Relaxed structures: Fm-3m Pt(100) on P4/nbm BaAl2Te4(100)

15 cells of Pt(100) on 2 of BaAl2Te4(100), with [011] along [010]; the film is strained by +2.3% and −3.4% in the plane and +0.7% along its normal. The learned potential PET-MAD placed the film on the substrate, for up to three pairs of terminations. DFT then relaxed up to 6 Å on each side of the interface, with the rest of the substrate held and the rest of the film rigid, and the same atoms of each slab alone.

The interface (Al20Ba10Pt90Te40), relaxed in r2SCAN+rVV10:
160
Lattice="0 8.5429 0 -13.4352 0 0 0 0 44.8" pbc="T T F"
Te -11.756 2.79 6.793
Te -5.039 2.79 6.793
Te -8.393 5.761 6.792
Te -1.676 5.761 6.792
Al -10.075 4.275 8.18
Al -6.718 4.273 8.153
Al -3.358 4.275 8.18
Al -0.001 4.273 8.153
Ba -6.72 0 8.402
Ba -0.002 0 8.402
Te -8.398 2.844 9.637
Te -1.681 2.844 9.637
Te -11.755 5.702 9.637
Te -5.037 5.702 9.637
Te -11.742 1.444 11.105
Te -5.024 1.444 11.105
Te -8.409 7.101 11.102
Te -1.692 7.101 11.102
Al -10.076 0 12.527
Al -6.718 0 12.527
Al -3.359 0 12.527
Al 0 0 12.527
Ba -6.718 4.271 12.527
Ba 0 4.271 12.527
Te -8.407 1.436 13.963
Te -1.69 1.436 13.963
Te -11.745 7.107 13.963
Te -5.028 7.107 13.963
Te -11.745 2.836 15.363
Te -5.028 2.836 15.363
Te -8.407 5.707 15.363
Te -1.69 5.707 15.363
Ba -6.718 0 16.799
Ba 0 0 16.799
Al -10.076 4.271 16.799
Al -6.718 4.271 16.799
Al -3.359 4.271 16.799
Al 0 4.271 16.799
Te -8.407 2.836 18.234
Te -1.69 2.836 18.234
Te -11.745 5.707 18.234
Te -5.028 5.707 18.234
Te -11.745 1.436 19.634
Te -5.028 1.436 19.634
Te -8.407 7.107 19.634
Te -1.69 7.107 19.634
Al -10.076 0 21.07
Al -6.718 0 21.07
Al -3.359 0 21.07
Al 0 0 21.07
Ba -6.718 4.271 21.07
Ba 0 4.271 21.07
Te -8.484 1.525 22.385
Te -11.68 6.987 22.384
Te -1.641 1.37 22.544
Te -5.099 7.272 22.618
Te -4.132 3.813 24.01
Te -12.134 3.516 24.188
Te -8.186 4.843 24.291
Ba -12.622 0.182 25.141
Ba -6.507 1.681 25.143
Te -1.409 6.198 25.673
Te -8.947 7.66 26.03
Te -9.931 1.993 26.441
Al -12.613 4.784 26.409
Al -9.748 4.841 26.447
Al -4.193 4.553 26.467
Te -4.392 7.908 26.48
Te -1.664 2.115 26.568
Al -6.986 4.872 26.607
Pt -11.082 6.62 27.344
Pt -2.941 6.216 27.905
Pt -5.689 3.345 28.029
Pt -5.65 6.241 28.048
Pt -8.388 0.639 28.127
Pt -8.377 3.466 28.131
Pt -0.185 6.442 28.059
Pt -5.754 0.697 28.233
Pt -11.103 3.664 28.157
Pt -8.379 6.242 28.162
Pt -11.153 0.63 28.282
Pt -3.013 0.625 28.274
Pt -0.315 0.61 28.265
Pt -3.023 3.492 28.304
Pt -0.299 3.563 28.251
Pt -7.023 4.892 30.138
Pt -12.394 4.976 30.145
Pt -7.057 2.041 30.18
Pt -12.406 2.104 30.242
Pt -9.731 2.082 30.221
Pt -9.731 4.942 30.211
Pt -4.334 4.916 30.177
Pt -1.651 4.979 30.189
Pt -12.408 7.726 30.155
Pt -9.746 7.701 30.159
Pt -7.05 7.735 30.155
Pt -4.343 7.702 30.173
Pt -1.664 7.7 30.21
Pt -1.68 2.043 30.262
Pt -4.39 2.068 30.259
Pt -5.705 6.323 32.149
Pt -11.074 0.621 32.163
Pt -8.389 0.623 32.169
Pt -5.706 0.613 32.167
Pt -3.017 0.615 32.191
Pt -0.319 0.625 32.187
Pt -11.068 3.506 32.17
Pt -8.376 3.483 32.17
Pt -5.707 3.503 32.164
Pt -3.018 3.492 32.177
Pt -0.327 3.502 32.172
Pt -11.067 6.34 32.165
Pt -8.38 6.335 32.156
Pt -3.011 6.33 32.179
Pt -0.311 6.331 32.174
Pt -12.417 2.059 34.126
Pt -9.729 2.059 34.126
Pt -7.043 2.059 34.126
Pt -4.356 2.059 34.126
Pt -1.668 2.059 34.126
Pt -12.417 4.907 34.126
Pt -9.729 4.907 34.126
Pt -7.043 4.907 34.126
Pt -4.356 4.907 34.126
Pt -1.668 4.907 34.126
Pt -12.417 7.754 34.126
Pt -9.729 7.754 34.126
Pt -7.043 7.754 34.126
Pt -4.356 7.754 34.126
Pt -1.668 7.754 34.126
Pt -11.073 0.636 36.099
Pt -8.386 0.636 36.099
Pt -5.699 0.636 36.099
Pt -3.012 0.636 36.099
Pt -0.325 0.636 36.099
Pt -11.073 3.483 36.099
Pt -8.386 3.483 36.099
Pt -5.699 3.483 36.099
Pt -3.012 3.483 36.099
Pt -0.325 3.483 36.099
Pt -11.073 6.331 36.099
Pt -8.386 6.331 36.099
Pt -5.699 6.331 36.099
Pt -3.012 6.331 36.099
Pt -0.325 6.331 36.099
Pt -12.415 2.062 38.025
Pt -9.728 2.062 38.025
Pt -7.041 2.062 38.025
Pt -4.354 2.062 38.025
Pt -1.667 2.062 38.025
Pt -12.415 4.909 38.025
Pt -9.728 4.909 38.025
Pt -7.041 4.909 38.025
Pt -4.354 4.909 38.025
Pt -1.667 4.909 38.025
Pt -12.415 7.757 38.025
Pt -9.728 7.757 38.025
Pt -7.041 7.757 38.025
Pt -4.354 7.757 38.025
Pt -1.667 7.757 38.025

The strained slab of Fm-3m Pt(100) alone (Pt90), relaxed in r2SCAN+rVV10:
90
Lattice="0 8.5429 0 -13.4352 0 0 0 0 23.04" pbc="T T F"
Pt -11.075 0.629 6.66
Pt -8.388 0.629 6.66
Pt -5.701 0.627 6.659
Pt -3.014 0.627 6.66
Pt -0.327 0.628 6.66
Pt -11.075 3.476 6.66
Pt -8.388 3.476 6.66
Pt -5.701 3.474 6.66
Pt -3.014 3.476 6.66
Pt -0.327 3.475 6.66
Pt -11.076 6.324 6.66
Pt -8.389 6.324 6.66
Pt -5.702 6.322 6.66
Pt -3.014 6.321 6.66
Pt -0.328 6.323 6.66
Pt -12.419 2.051 8.586
Pt -9.732 2.052 8.586
Pt -7.045 2.051 8.586
Pt -4.358 2.051 8.586
Pt -1.671 2.051 8.586
Pt -12.419 4.899 8.586
Pt -9.732 4.899 8.586
Pt -7.045 4.899 8.586
Pt -4.358 4.898 8.586
Pt -1.671 4.899 8.586
Pt -12.419 7.747 8.586
Pt -9.732 7.747 8.586
Pt -7.045 7.747 8.586
Pt -4.358 7.746 8.586
Pt -1.671 7.746 8.586
Pt -11.076 0.626 10.543
Pt -8.389 0.626 10.543
Pt -5.702 0.626 10.543
Pt -3.015 0.626 10.543
Pt -0.328 0.626 10.543
Pt -11.076 3.474 10.543
Pt -8.389 3.474 10.543
Pt -5.702 3.474 10.543
Pt -3.015 3.474 10.543
Pt -0.328 3.474 10.543
Pt -11.076 6.322 10.543
Pt -8.389 6.322 10.543
Pt -5.702 6.321 10.543
Pt -3.015 6.321 10.543
Pt -0.328 6.322 10.543
Pt -12.42 2.049 12.504
Pt -9.733 2.049 12.504
Pt -7.046 2.049 12.504
Pt -4.359 2.049 12.504
Pt -1.672 2.049 12.504
Pt -12.42 4.897 12.504
Pt -9.733 4.897 12.504
Pt -7.046 4.897 12.504
Pt -4.359 4.897 12.504
Pt -1.672 4.897 12.504
Pt -12.42 7.745 12.504
Pt -9.733 7.745 12.504
Pt -7.046 7.745 12.504
Pt -4.359 7.745 12.504
Pt -1.672 7.745 12.504
Pt -11.076 0.626 14.477
Pt -8.389 0.626 14.477
Pt -5.702 0.626 14.477
Pt -3.015 0.626 14.477
Pt -0.328 0.626 14.477
Pt -11.076 3.474 14.477
Pt -8.389 3.474 14.477
Pt -5.702 3.474 14.477
Pt -3.015 3.474 14.477
Pt -0.328 3.474 14.477
Pt -11.076 6.321 14.477
Pt -8.389 6.321 14.477
Pt -5.702 6.321 14.477
Pt -3.015 6.321 14.477
Pt -0.328 6.321 14.477
Pt -12.418 2.052 16.403
Pt -9.731 2.052 16.403
Pt -7.044 2.052 16.403
Pt -4.357 2.052 16.403
Pt -1.67 2.052 16.403
Pt -12.418 4.9 16.403
Pt -9.731 4.9 16.403
Pt -7.044 4.9 16.403
Pt -4.357 4.9 16.403
Pt -1.67 4.9 16.403
Pt -12.418 7.747 16.403
Pt -9.731 7.747 16.403
Pt -7.044 7.747 16.403
Pt -4.357 7.747 16.403
Pt -1.67 7.747 16.403
